Relaxed point defects in LaIr4Sn3Sb9 (R3)

Each is one defect in a periodic cell, named by the atoms that it adds and removes. Nearby atoms may have rearranged, and its site needn't be the most stable one. Unless it was free, the lattice is the bulk crystal's, which may come from another functional.

Ir in place of one Sn atom (Ir17La4Sb36Sn11, charge -2, atomic moments summing to 0.8 μB), relaxed in r2SCAN+rVV10:
68
Lattice="6.5968 -3.8087 -10.7698 0 7.6173 -10.7698 6.5968 3.8087 10.7698" pbc="T T T"
Ir 6.595 3.787 -17.486
Sb 7.628 1.785 -16.126
Sb 4.325 3.942 -16.148
Sb 5.564 0.622 -14.45
Sb 9.877 4.543 -14.458
La 6.637 3.86 -13.504
Sn 3.283 3.194 -12.465
Sn 7.606 7 -12.454
Sn 8.838 1.313 -12.442
Ir 3.26 5.834 -12.208
Ir 6.555 0.019 -12.121
Ir 9.887 5.694 -12.115
Sb 5.368 1.961 -10.822
Sb 8.808 3.7 -10.783
La 0.335 7.113 -10.779
Sb 5.406 5.794 -10.704
Sn 7.636 -0.695 -9.832
Ir 2.402 5.249 -9.793
Sn 9.917 6.968 -9.807
Ir 6.561 3.802 -9.345
Sb 3.294 0.742 -9.065
Sb 5.584 -1.855 -8.165
Sb 4.151 3.97 -8.164
Sb 2.297 7.294 -8.182
Sb 7.639 1.714 -8.117
Sb 7.839 5.748 -8.085
Sb 11.928 5.742 -8.091
Sn 1.128 3.296 -7.132
Sn 8.827 8.919 -7.068
Ir 3.348 1.902 -6.72
Ir 9.888 1.942 -6.736
Ir 6.562 7.594 -6.715
Sb 5.566 0.552 -6.405
Sb 9.853 4.531 -6.356
Sb 4.338 6.273 -6.364
La 6.488 3.718 -5.718
Sb 7.847 -1.896 -5.415
Sn 8.854 1.311 -4.375
Sn 3.276 3.13 -4.387
Sn 7.642 6.966 -4.409
Ir 6.579 -0.013 -4.049
Ir 9.93 5.718 -4.024
Ir 3.289 5.76 -4.015
Sb 4.337 -1.311 -3.733
Sb 5.419 1.974 -2.759
Sb 7.61 9.364 -2.763
Sb 10.911 0.129 -2.652
Sb 1.21 1.934 -2.679
Sb 8.835 3.702 -2.703
Sb 5.588 5.791 -2.727
Ir 6.599 3.837 -1.257
Sb 3.316 0.785 -1.069
Sb 10.941 2.468 -0.98
Sb 5.529 8.182 -1.004
Sb 7.61 1.768 0.021
Sb 4.307 3.931 0.048
Sb 7.852 5.804 0.037
Ir 3.308 1.841 1.322
Ir 9.856 1.965 1.365
Ir 6.573 7.66 1.367
Sb 5.566 0.623 1.72
Sb 4.351 6.32 1.702
La 6.675 3.878 2.604
Sn 3.291 3.119 3.633
Sb 5.364 1.945 5.324
Sb 8.821 3.711 5.339
Sb 5.596 5.832 5.321
Ir 6.574 3.826 6.745

Ir in place of one Sn atom (Ir17La4Sb36Sn11, charge -4, atomic moments summing to 0.8 μB), relaxed in r2SCAN+rVV10:
68
Lattice="6.5968 -3.8087 -10.7698 0 7.6173 -10.7698 6.5968 3.8087 10.7698" pbc="T T T"
Ir 6.591 3.801 -17.445
Sb 7.635 1.793 -16.112
Sb 4.308 3.946 -16.129
Sb 5.575 0.615 -14.446
Sb 9.887 4.534 -14.446
La 6.582 3.865 -13.483
Sn 8.842 1.314 -12.451
Sn 3.282 3.187 -12.44
Sn 7.618 7.006 -12.435
Ir 3.315 5.794 -12.174
Ir 6.566 0.014 -12.114
Ir 9.9 5.701 -12.114
Sb 5.377 1.955 -10.806
Sb 8.796 3.704 -10.81
Sb 5.471 5.804 -10.719
La 0.425 7.064 -10.713
Sn 7.638 -0.705 -9.821
Sn 9.948 6.965 -9.799
Ir 2.211 5.232 -9.69
Ir 6.593 3.8 -9.343
Sb 3.287 0.746 -9.054
Sb 10.872 2.483 -9.074
Sb 5.591 -1.861 -8.152
Sb 4.165 3.98 -8.232
Sb 7.638 1.706 -8.104
Sb 7.859 5.747 -8.077
Sb 11.925 5.719 -8.061
Sb 2.282 7.319 -8.144
Sn 1.195 3.379 -7.19
Ir 3.371 1.916 -6.717
Ir 9.883 1.929 -6.718
Ir 6.571 7.581 -6.701
Sb 5.572 0.55 -6.387
Sb 4.338 6.265 -6.379
Sb 9.843 4.518 -6.329
La 6.423 3.737 -5.769
Sb 7.853 -1.898 -5.377
Sn 8.858 1.319 -4.357
Sn 3.279 3.12 -4.376
Sn 7.659 6.968 -4.393
Ir 6.587 -0.01 -4.032
Ir 3.307 5.75 -4.016
Ir 9.941 5.714 -4.001
Sb 4.337 -1.303 -3.711
Sb 10.926 0.13 -2.65
Sb 1.226 1.918 -2.657
Sb 5.42 1.971 -2.744
Sb 8.844 3.697 -2.682
Sb 5.603 5.794 -2.725
Sb 7.648 9.366 -2.733
Ir 6.602 3.837 -1.25
Sb 3.32 0.754 -1.024
Sb 10.95 2.46 -0.973
Sb 5.532 8.177 -0.988
Sb 7.612 1.774 0.041
Sb 4.301 3.92 0.041
Sb 7.851 5.822 0.04
Ir 3.319 1.858 1.345
Ir 9.864 1.963 1.377
Ir 6.466 7.57 1.385
Sb 5.571 0.63 1.743
La 6.618 3.999 2.609
Sn 8.815 1.319 3.707
Sn 3.293 3.105 3.664
Sb 5.382 1.943 5.332
Sb 8.824 3.717 5.333
Sb 5.619 5.834 5.313
Ir 6.591 3.823 6.753

Ir in place of one Sb atom (Ir17La4Sb35Sn12, charge +2), relaxed in r2SCAN+rVV10:
68
Lattice="6.5968 -3.8087 -10.7698 0 7.6173 -10.7698 6.5968 3.8087 10.7698" pbc="T T T"
Ir 6.542 3.792 -17.361
Ir 4.293 4.014 -16.148
Sb 4.292 6.12 -14.609
Sb 5.595 0.548 -14.457
La 6.652 3.805 -13.657
Sn 8.843 1.288 -12.465
Sn 3.301 3.12 -12.466
Sn 7.668 6.987 -12.492
Ir 6.566 -0.039 -12.09
Ir 3.293 5.732 -12.134
Ir 9.936 5.689 -12.114
Sb 5.393 1.927 -10.811
Sb 8.836 3.696 -10.794
Sb 5.566 5.771 -10.825
Sn 7.651 -0.63 -9.765
Sn 2.225 5.136 -9.78
Sn 9.892 6.941 -9.801
Ir 6.587 3.812 -9.368
Sb 3.304 0.728 -9.07
Sb 5.576 8.178 -9.089
Sb 7.611 1.748 -8.069
Sb 4.286 3.942 -8.08
Sb 7.847 5.749 -8.085
Sb 11.982 5.762 -8.142
Sb 2.188 7.517 -8.105
Sb 5.522 -1.848 -8.036
Sn 9.894 -0.656 -7.12
Sn 8.936 8.88 -6.975
Ir 3.335 1.895 -6.728
Ir 9.865 1.964 -6.723
Ir 6.577 7.607 -6.728
Sb 5.562 0.584 -6.366
Sb 9.943 4.573 -6.421
Sb 4.32 6.322 -6.396
La 6.603 3.823 -5.541
Sb 7.865 -1.888 -5.384
Sb 1.06 5.529 -5.386
Sn 8.816 1.325 -4.387
Sn 3.314 3.128 -4.392
Sn 7.706 7.075 -4.408
Ir 10.039 5.822 -4.1
Ir 6.555 -0.063 -4.036
Ir 3.317 5.749 -4.038
Sb 3.325 8.341 -3.69
Sb 10.874 0.129 -2.679
Sb 1.264 1.926 -2.683
Sb 5.391 1.907 -2.748
Sb 8.859 3.758 -2.75
Sb 5.609 5.797 -2.745
Sb 7.619 9.394 -2.675
Ir 6.604 3.803 -1.319
Sb 3.311 0.701 -1.005
Sb 10.907 2.496 -0.987
Sb 5.57 8.198 -0.997
Sb 7.646 1.743 -0.041
Sb 4.309 3.91 -0.008
Sb 7.842 5.731 0.012
Ir 3.333 1.875 1.346
Ir 6.563 7.602 1.349
Ir 9.872 1.943 1.372
Sb 4.324 6.292 1.696
La 6.654 3.683 2.514
Sn 7.662 6.983 3.658
Sb 5.398 1.937 5.344
Sb 8.814 3.715 5.361
Sb 5.544 5.782 5.353
Ir 6.576 3.819 6.798
La 6.581 3.842 10.589

Ir in place of one Sb atom (Ir17La4Sb35Sn12, charge +4), relaxed in r2SCAN+rVV10:
68
Lattice="6.5968 -3.8087 -10.7698 0 7.6173 -10.7698 6.5968 3.8087 10.7698" pbc="T T T"
Ir 6.674 3.815 -17.558
Sb 4.362 3.921 -16.154
Sb 7.858 5.72 -16.128
Sb 4.326 6.274 -14.456
La 6.65 3.772 -13.498
Sn 3.29 3.151 -12.495
Ir 6.557 -0.025 -12.125
Ir 9.931 5.697 -12.132
Ir 3.277 5.78 -12.086
Sb 5.378 1.933 -10.824
Sb 8.839 3.692 -10.823
Sb 5.582 5.786 -10.82
Sn 7.664 -0.584 -9.806
Sn 9.86 6.944 -9.813
Sn 2.241 5.27 -9.66
Ir 6.602 3.795 -9.404
Sb 3.323 0.733 -9.104
Sb 5.563 8.142 -9.065
Sb 11.991 5.752 -8.159
Sb 5.522 -1.824 -8.089
Sb 7.652 1.756 -8.099
Sb 4.305 3.914 -8.103
Sb 7.849 5.724 -8.097
Ir 2.303 7.415 -7.97
Sn 1.078 3.217 -7.101
Sn 8.835 8.881 -7.075
Sn 9.887 -0.694 -7.035
Ir 3.334 1.869 -6.748
Ir 9.904 1.933 -6.746
Ir 6.554 7.547 -6.721
Sb 4.22 6.343 -6.477
Sb 5.57 0.582 -6.38
Sb 9.918 4.525 -6.388
La 6.563 3.931 -5.576
Sb 1.053 5.565 -5.421
Sn 8.813 1.313 -4.411
Sn 3.311 3.124 -4.427
Sn 7.68 7.021 -4.393
Ir 3.29 5.745 -4.053
Ir 6.557 -0.035 -4.032
Ir 9.938 5.699 -4.048
Sb 12.164 4.388 -3.709
Sb 3.321 8.335 -3.699
Sb 10.876 0.119 -2.735
Sb 1.246 1.939 -2.715
Sb 5.407 1.937 -2.74
Sb 8.801 3.726 -2.728
Sb 5.545 5.769 -2.704
Sb 7.636 9.385 -2.681
Sn 7.66 -0.601 -1.709
Sn 2.259 5.087 -1.698
Ir 6.579 3.808 -1.265
Sb 3.291 0.751 -1.02
Sb 10.881 2.511 -1.035
Sb 5.56 8.18 -1.002
La 13.094 0.044 -0.162
Sb 7.606 1.75 0.012
Sb 7.853 5.766 -0.008
Sb 4.285 3.848 0.077
Ir 9.874 1.947 1.341
Ir 6.573 7.602 1.348
Ir 3.174 1.652 1.466
Sb 4.325 6.296 1.676
La 6.719 3.905 2.583
Sb 5.41 1.903 5.335
Sb 5.592 5.796 5.324
Sb 8.848 3.689 5.36
Ir 6.595 3.804 6.76

Ir in place of one Sb atom (Ir17La4Sb35Sn12, charge -2), relaxed in r2SCAN+rVV10:
68
Lattice="6.5968 -3.8087 -10.7698 0 7.6173 -10.7698 6.5968 3.8087 10.7698" pbc="T T T"
Ir 6.716 3.786 -17.413
Ir 4.383 4.068 -16.281
Sb 4.265 6.143 -14.684
Sb 9.881 4.518 -14.428
La 6.251 3.697 -13.982
Sn 8.808 1.334 -12.472
Sn 7.657 6.907 -12.518
Ir 3.309 5.722 -12.162
Ir 6.56 -0.049 -12.069
Ir 9.963 5.699 -12.092
Sb 5.597 5.752 -10.857
Sb 5.4 1.948 -10.807
Sb 8.817 3.692 -10.81
Sn 2.254 5.128 -9.807
Sn 9.919 6.932 -9.771
Sn 7.636 -0.633 -9.727
Ir 6.595 3.813 -9.348
Sb 3.316 0.721 -9.061
Sb 10.925 2.498 -9.063
Sb 5.563 8.167 -9.102
Sb 2.251 7.493 -8.152
Sb 4.292 3.935 -8.061
Sb 7.845 5.749 -8.073
Sb 12.024 5.784 -8.094
Sb 7.617 1.769 -8.036
Sb 5.47 -1.879 -7.906
Sn 8.898 8.852 -6.954
Ir 3.323 1.893 -6.725
Ir 9.875 1.978 -6.71
Ir 6.55 7.613 -6.735
Sb 9.896 4.599 -6.356
Sb 4.322 6.308 -6.389
Sb 5.578 0.635 -6.345
La 6.599 3.964 -5.503
Sb 7.922 -1.872 -5.385
Sb 1.083 5.509 -5.387
Sn 7.813 7.13 -4.469
Sn 8.803 1.327 -4.385
Sn 3.331 3.117 -4.391
Ir 6.569 -0.065 -4.041
Ir 3.335 5.734 -4.027
Ir 9.965 5.739 -4.023
Sb 12.162 4.36 -3.663
Sb 5.637 5.819 -2.751
Sb 10.882 0.137 -2.672
Sb 1.261 1.93 -2.67
Sb 5.405 1.899 -2.746
Sb 8.828 3.727 -2.74
Sb 7.629 9.407 -2.677
Sn 9.874 6.914 -1.678
Ir 6.598 3.8 -1.301
Sb 3.321 0.692 -1.019
Sb 10.895 2.493 -0.969
Sb 5.591 8.21 -0.984
La 13.165 0.077 -0.122
Sb 7.641 1.705 -0.039
Sb 4.297 3.949 -0.002
Sb 7.839 5.719 0.031
Ir 3.343 1.89 1.329
Ir 9.858 1.925 1.395
Ir 6.582 7.607 1.352
La 6.711 3.62 2.507
Sn 3.339 3.159 3.651
Sn 7.647 6.969 3.668
Sb 8.783 3.721 5.329
Sb 5.574 5.804 5.339
Sb 5.366 1.938 5.357
Ir 6.579 3.83 6.795

Ir in place of one Sb atom (Ir17La4Sb35Sn12, charge -4), relaxed in r2SCAN+rVV10:
68
Lattice="6.5968 -3.8087 -10.7698 0 7.6173 -10.7698 6.5968 3.8087 10.7698" pbc="T T T"
Ir 6.584 3.848 -17.411
Sb 7.615 1.83 -16.06
Sb 5.598 0.672 -14.391
Sb 9.831 4.51 -14.406
La 6.085 4.576 -13.685
Sn 8.791 1.354 -12.477
Sn 3.309 3.114 -12.439
Ir 6.584 -0.053 -12.078
Ir 9.939 5.695 -12.074
Ir 3.398 5.717 -12.043
Sb 5.436 1.959 -10.835
Sb 8.823 3.692 -10.809
Sb 5.633 5.855 -10.706
Sn 2.251 5.104 -9.768
Sn 9.952 6.947 -9.766
Sn 7.644 -0.636 -9.746
Ir 6.624 3.806 -9.349
Sb 3.351 0.759 -9.078
Sb 10.888 2.522 -9.085
Sb 5.584 -1.823 -8.116
Sb 4.309 3.92 -8.077
Sb 11.995 5.775 -8.099
Sb 2.193 7.495 -8.118
Sb 7.569 1.7 -8.001
Sb 7.867 5.718 -8.032
Sn 8.761 8.888 -7.154
Sn 1.069 3.292 -7.036
Ir 3.311 1.917 -6.734
Ir 9.91 1.954 -6.723
Ir 6.542 7.573 -6.708
Sb 4.319 6.269 -6.38
Sb 9.897 4.54 -6.337
Sb 5.197 0.212 -6.041
La 6.537 3.539 -5.652
Sb 7.904 -1.85 -5.395
Sb 12.173 2.045 -5.365
Sb 10.779 7.884 -5.399
Sn 8.833 1.312 -4.395
Sn 3.312 3.122 -4.391
Sn 7.643 6.929 -4.405
Ir 3.971 -1.263 -4.055
Ir 3.322 5.733 -4.025
Ir 9.948 5.726 -4.004
Ir 6.647 -0.052 -3.944
Sb 8.118 9.449 -3.06
Sb 10.88 0.118 -2.676
Sb 1.273 1.919 -2.665
Sb 5.426 1.905 -2.741
Sb 8.84 3.701 -2.735
Sb 5.605 5.827 -2.72
Sn 7.719 -0.537 -1.61
Ir 6.599 3.824 -1.287
Sb 3.362 0.677 -1.005
Sb 10.947 2.455 -0.986
Sb 5.644 8.245 -1.03
La 6.727 11.147 -0.437
Sb 7.621 1.809 0.048
Sb 4.286 3.942 0
Sb 7.847 5.762 0.008
Ir 3.327 1.883 1.357
Ir 9.884 1.964 1.357
Ir 6.563 7.591 1.384
Sb 5.576 0.648 1.748
La 6.657 4.006 2.553
Sn 3.349 3.148 3.67
Sb 8.664 3.696 5.182
Sb 5.358 1.919 5.393
Ir 6.572 3.828 6.815

Ir in place of one Sb atom (Ir17La4Sb35Sn12, charge +1, atomic moments summing to 0.7 μB), relaxed in r2SCAN+rVV10:
68
Lattice="6.5968 -3.8087 -10.7698 0 7.6173 -10.7698 6.5968 3.8087 10.7698" pbc="T T T"
Ir 6.546 3.795 -17.356
Ir 4.287 3.997 -16.149
Sb 4.297 6.114 -14.616
Sb 5.597 0.565 -14.451
La 6.657 3.787 -13.667
Sn 8.842 1.295 -12.461
Sn 3.313 3.124 -12.467
Sn 7.655 6.976 -12.497
Ir 6.565 -0.039 -12.089
Ir 3.291 5.735 -12.137
Ir 9.933 5.692 -12.113
Sb 5.392 1.932 -10.811
Sb 8.826 3.695 -10.799
Sb 5.576 5.774 -10.834
Sn 7.654 -0.631 -9.766
Sn 2.225 5.138 -9.783
Sn 9.892 6.942 -9.797
Ir 6.586 3.81 -9.368
Sb 3.305 0.731 -9.072
Sb 5.57 8.183 -9.088
Sb 7.614 1.751 -8.066
Sb 4.284 3.945 -8.079
Sb 7.84 5.747 -8.084
Sb 11.975 5.759 -8.128
Sb 2.19 7.518 -8.103
Sb 5.528 -1.843 -8.038
Sn 9.906 -0.658 -7.116
Sn 8.945 8.871 -6.971
Ir 3.33 1.898 -6.731
Ir 9.867 1.965 -6.72
Ir 6.574 7.61 -6.73
Sb 5.557 0.59 -6.365
Sb 9.926 4.573 -6.409
Sb 4.32 6.32 -6.391
La 6.61 3.819 -5.552
Sb 7.869 -1.886 -5.382
Sb 1.056 5.527 -5.373
Sn 8.813 1.321 -4.386
Sn 3.318 3.132 -4.399
Sn 7.709 7.066 -4.418
Ir 10.026 5.812 -4.086
Ir 6.555 -0.06 -4.042
Ir 3.316 5.753 -4.032
Sb 3.32 8.343 -3.687
Sb 5.395 1.911 -2.751
Sb 10.874 0.13 -2.683
Sb 1.263 1.928 -2.683
Sb 8.85 3.757 -2.749
Sb 5.613 5.799 -2.744
Sb 7.622 9.388 -2.682
Ir 6.604 3.802 -1.314
Sb 3.311 0.703 -1.007
Sb 10.904 2.498 -0.991
Sb 5.567 8.2 -0.994
Sb 7.641 1.736 -0.034
Sb 4.313 3.919 -0.002
Sb 7.845 5.733 0.011
Ir 3.331 1.879 1.344
Ir 6.564 7.603 1.347
Ir 9.875 1.944 1.37
Sb 4.327 6.292 1.699
La 6.681 3.67 2.518
Sn 7.652 6.981 3.661
Sb 5.39 1.944 5.339
Sb 5.56 5.793 5.347
Sb 8.812 3.713 5.356
Ir 6.576 3.82 6.796
La 6.572 3.831 10.577

Ir in place of one Sb atom (Ir17La4Sb35Sn12, charge -1, atomic moments summing to 0.7 μB), relaxed in r2SCAN+rVV10:
68
Lattice="6.5968 -3.8087 -10.7698 0 7.6173 -10.7698 6.5968 3.8087 10.7698" pbc="T T T"
Ir 6.622 3.801 -17.372
Sb 4.286 6.127 -14.651
Sb 5.58 0.56 -14.437
Sb 9.888 4.529 -14.438
La 6.417 3.729 -13.895
Sn 8.82 1.327 -12.469
Sn 3.307 3.117 -12.457
Sn 7.654 6.928 -12.512
Ir 6.566 -0.041 -12.077
Ir 3.299 5.728 -12.144
Ir 9.954 5.699 -12.099
Sb 5.401 1.945 -10.806
Sb 8.814 3.695 -10.811
Sb 5.591 5.762 -10.846
Sn 2.242 5.136 -9.79
Sn 9.911 6.937 -9.778
Sn 7.645 -0.637 -9.748
Ir 6.593 3.812 -9.351
Sb 3.316 0.728 -9.067
Sb 10.923 2.495 -9.065
Sb 5.567 8.175 -9.093
Sb 4.289 3.944 -8.065
Sb 7.845 5.749 -8.078
Sb 12.001 5.775 -8.098
Sb 2.21 7.512 -8.123
Sb 5.515 -1.857 -7.991
Sb 7.621 1.76 -8.049
Sn 8.924 8.869 -6.965
Ir 3.329 1.896 -6.727
Ir 9.874 1.974 -6.711
Ir 6.566 7.611 -6.731
Sb 5.568 0.611 -6.354
Sb 9.907 4.591 -6.372
Sb 4.32 6.32 -6.391
La 6.619 3.884 -5.547
Sb 7.895 -1.868 -5.384
Sb 1.072 5.516 -5.386
Ir 10.885 7.819 -5.416
Sn 8.808 1.326 -4.384
Sn 3.331 3.125 -4.395
Sn 7.761 7.089 -4.442
Ir 6.563 -0.054 -4.041
Ir 3.325 5.746 -4.032
Ir 9.986 5.754 -4.036
Sb 10.88 0.134 -2.681
Sb 1.265 1.931 -2.673
Sb 5.401 1.908 -2.743
Sb 8.836 3.735 -2.736
Sb 5.623 5.806 -2.746
Sb 7.63 9.393 -2.682
Ir 6.603 3.802 -1.298
Sb 3.316 0.696 -1.011
Sb 10.904 2.495 -0.979
Sb 5.579 8.2 -0.987
Sb 7.642 1.712 -0.036
Sb 4.303 3.941 0
Sb 7.847 5.732 0.021
Ir 3.339 1.887 1.339
Ir 9.87 1.936 1.382
Ir 6.575 7.608 1.352
La 6.696 3.65 2.484
Sn 3.331 3.157 3.655
Sn 7.65 6.971 3.664
Sb 5.376 1.944 5.348
Sb 8.8 3.718 5.341
Sb 5.575 5.801 5.342
Ir 6.582 3.826 6.798
La 6.563 3.828 10.592

Ir in place of one Sb atom (Ir17La4Sb35Sn12, charge -3, atomic moments summing to 0.8 μB), relaxed in r2SCAN+rVV10:
68
Lattice="6.5968 -3.8087 -10.7698 0 7.6173 -10.7698 6.5968 3.8087 10.7698" pbc="T T T"
Ir 6.736 3.749 -17.441
Ir 4.341 4.122 -16.348
Sb 4.231 6.206 -14.687
Sb 9.871 4.516 -14.425
La 6.078 3.751 -14.121
Sn 8.803 1.34 -12.475
Sn 7.659 6.895 -12.519
Ir 3.306 5.733 -12.161
Ir 6.568 -0.056 -12.062
Ir 9.968 5.696 -12.086
Sb 5.603 5.746 -10.869
Sb 5.402 1.953 -10.82
Sb 8.822 3.688 -10.812
Sn 2.269 5.112 -9.804
Sn 9.922 6.931 -9.765
Sn 7.625 -0.644 -9.712
Ir 6.603 3.811 -9.352
Sb 3.326 0.722 -9.062
Sb 10.928 2.496 -9.066
Sb 5.562 8.163 -9.097
Sb 2.269 7.482 -8.153
Sb 4.312 3.936 -8.054
Sb 7.855 5.747 -8.068
Sb 12.028 5.769 -8.092
Sb 7.622 1.769 -8.032
Sb 5.44 -1.903 -7.852
Sn 8.854 8.912 -6.969
Ir 3.327 1.9 -6.725
Ir 9.884 1.971 -6.712
Ir 6.558 7.612 -6.731
Sb 9.916 4.598 -6.353
Sb 4.341 6.294 -6.381
Sb 5.584 0.643 -6.34
La 6.622 3.978 -5.472
Sb 7.91 -1.882 -5.384
Sb 1.088 5.502 -5.381
Sn 7.885 7.155 -4.495
Sn 8.816 1.317 -4.385
Sn 3.337 3.116 -4.386
Ir 6.579 -0.05 -4.037
Ir 3.343 5.73 -4.024
Ir 9.963 5.685 -4.009
Sb 12.172 4.339 -3.661
Sb 5.656 5.821 -2.761
Sb 10.891 0.135 -2.658
Sb 1.264 1.923 -2.659
Sb 5.403 1.896 -2.74
Sb 8.832 3.701 -2.726
Sb 7.632 9.412 -2.68
Sn 9.861 6.914 -1.677
Ir 6.596 3.796 -1.295
Sb 3.319 0.697 -1.005
Sb 10.906 2.482 -0.957
Sb 5.599 8.209 -0.986
La 13.183 0.066 -0.076
Sb 7.638 1.697 -0.034
Sb 4.291 3.95 -0.002
Sb 7.842 5.709 0.033
Ir 3.346 1.891 1.336
Ir 6.589 7.599 1.348
Ir 9.858 1.926 1.399
La 6.687 3.635 2.5
Sn 3.331 3.152 3.659
Sn 7.655 6.976 3.666
Sb 8.762 3.754 5.322
Sb 5.58 5.801 5.331
Sb 5.362 1.932 5.364
Ir 6.576 3.835 6.797

Ir in place of one Sb atom (Ir17La4Sb35Sn12, charge -5, atomic moments summing to 0.7 μB), relaxed in r2SCAN+rVV10:
68
Lattice="6.5968 -3.8087 -10.7698 0 7.6173 -10.7698 6.5968 3.8087 10.7698" pbc="T T T"
Ir 6.593 3.83 -17.435
Sb 7.614 1.828 -16.065
Sb 5.597 0.677 -14.394
Sb 9.82 4.511 -14.403
La 6.042 4.58 -13.713
Sn 8.793 1.358 -12.473
Sn 3.304 3.123 -12.45
Ir 6.584 -0.045 -12.079
Ir 9.935 5.695 -12.071
Ir 3.385 5.733 -12.032
Sb 5.435 1.969 -10.839
Sb 8.825 3.694 -10.805
Sb 5.629 5.857 -10.711
Sn 2.254 5.095 -9.761
Sn 9.95 6.951 -9.764
Sn 7.642 -0.638 -9.747
Ir 6.628 3.812 -9.351
Sb 3.352 0.765 -9.077
Sb 10.894 2.517 -9.083
Sb 5.587 -1.829 -8.116
Sb 4.318 3.924 -8.073
Sb 11.99 5.768 -8.105
Sb 2.206 7.495 -8.12
Sb 7.572 1.701 -8.005
Sb 7.866 5.725 -8.026
Sn 8.782 8.896 -7.131
Sn 1.066 3.29 -7.04
Ir 3.311 1.925 -6.734
Ir 9.912 1.953 -6.725
Ir 6.546 7.588 -6.708
Sb 4.332 6.267 -6.376
Sb 9.893 4.54 -6.343
Sb 5.173 0.193 -6.029
La 6.513 3.477 -5.651
Sb 7.89 -1.851 -5.397
Sb 12.174 2.049 -5.37
Sb 10.805 7.876 -5.385
Sn 8.846 1.309 -4.392
Sn 3.306 3.12 -4.387
Sn 7.65 6.929 -4.409
Ir 3.965 -1.24 -4.07
Ir 3.321 5.734 -4.024
Ir 9.941 5.705 -4.009
Ir 6.652 -0.03 -3.947
Sb 8.138 9.464 -3.077
Sb 10.886 0.118 -2.662
Sb 1.272 1.922 -2.663
Sb 5.407 1.897 -2.729
Sb 8.833 3.694 -2.734
Sb 5.61 5.826 -2.724
Sn 7.716 -0.543 -1.618
Ir 6.598 3.823 -1.282
Sb 3.365 0.688 -1.004
Sb 10.945 2.457 -0.982
Sb 5.643 8.245 -1.031
La 6.76 11.122 -0.437
Sb 7.621 1.805 0.046
Sb 4.287 3.946 0.007
Sb 7.848 5.762 0.007
Ir 3.329 1.888 1.356
Ir 9.878 1.969 1.362
Ir 6.561 7.589 1.383
Sb 5.575 0.649 1.748
La 6.677 3.972 2.557
Sn 3.351 3.148 3.672
Sb 8.655 3.714 5.191
Sb 5.354 1.927 5.399
Ir 6.567 3.839 6.815

Sn in place of one La atom (Ir16La3Sb36Sn13, charge -1), relaxed in r2SCAN+rVV10:
68
Lattice="6.5968 -3.8087 -10.7698 0 7.6173 -10.7698 6.5968 3.8087 10.7698" pbc="T T T"
Ir 6.599 3.818 -17.378
Sb 5.576 0.628 -14.412
Sb 9.877 4.518 -14.421
Sb 4.304 6.306 -14.434
Sn 6.509 4.046 -14.343
Sn 8.759 1.369 -12.502
Sn 3.392 3.153 -12.509
Sn 7.657 6.905 -12.485
Ir 6.567 -0.062 -12.085
Ir 9.974 5.707 -12.084
Ir 3.259 5.769 -12.087
Sb 5.415 1.955 -10.842
Sb 8.796 3.705 -10.833
Sb 5.59 5.765 -10.83
Sn 7.663 -0.631 -9.77
Sn 2.225 5.114 -9.76
Sn 9.932 6.944 -9.771
Ir 6.598 3.806 -9.343
Sb 3.337 0.744 -9.088
Sb 10.897 2.507 -9.089
Sb 5.568 8.17 -9.08
Sb 5.586 -1.821 -8.093
Sb 7.638 1.746 -8.064
Sb 4.299 3.929 -8.066
Sb 7.861 5.742 -8.078
Sb 12.003 5.747 -8.095
Sb 2.22 7.507 -8.098
Ir 3.341 1.885 -6.718
Ir 9.901 1.936 -6.72
Ir 6.568 7.586 -6.715
Sb 5.568 0.588 -6.36
Sb 9.903 4.523 -6.381
Sb 4.328 6.295 -6.386
La 6.623 3.839 -5.578
Sb 7.941 -1.805 -5.431
Sb 1.06 5.52 -5.351
Sb 10.8 7.723 -5.411
Sn 8.836 1.315 -4.376
Sn 3.336 3.117 -4.391
Sn 7.639 6.989 -4.384
Ir 6.575 -0.024 -4.026
Ir 3.337 5.728 -4.038
Ir 9.89 5.67 -4.044
Sb 10.896 0.122 -2.678
Sb 1.267 1.935 -2.68
Sb 5.4 1.931 -2.716
Sb 8.816 3.688 -2.71
Sb 5.591 5.789 -2.707
Sb 7.627 9.359 -2.681
Ir 6.6 3.808 -1.261
Sb 3.304 0.731 -0.976
Sb 10.919 2.481 -0.983
Sb 5.582 8.198 -0.96
Sb 7.638 1.716 -0.007
Sb 4.262 3.945 -0.017
Sb 7.897 5.76 -0.009
Ir 3.336 1.887 1.362
Ir 9.89 1.944 1.368
Ir 6.577 7.582 1.377
La 6.616 3.815 2.388
Sn 3.404 3.157 3.645
Sn 8.769 1.346 3.659
Sn 7.659 6.972 3.689
Sb 8.802 3.708 5.342
Sb 5.384 1.932 5.359
Sb 5.596 5.813 5.369
Ir 6.598 3.81 6.805
La 6.62 3.813 10.54
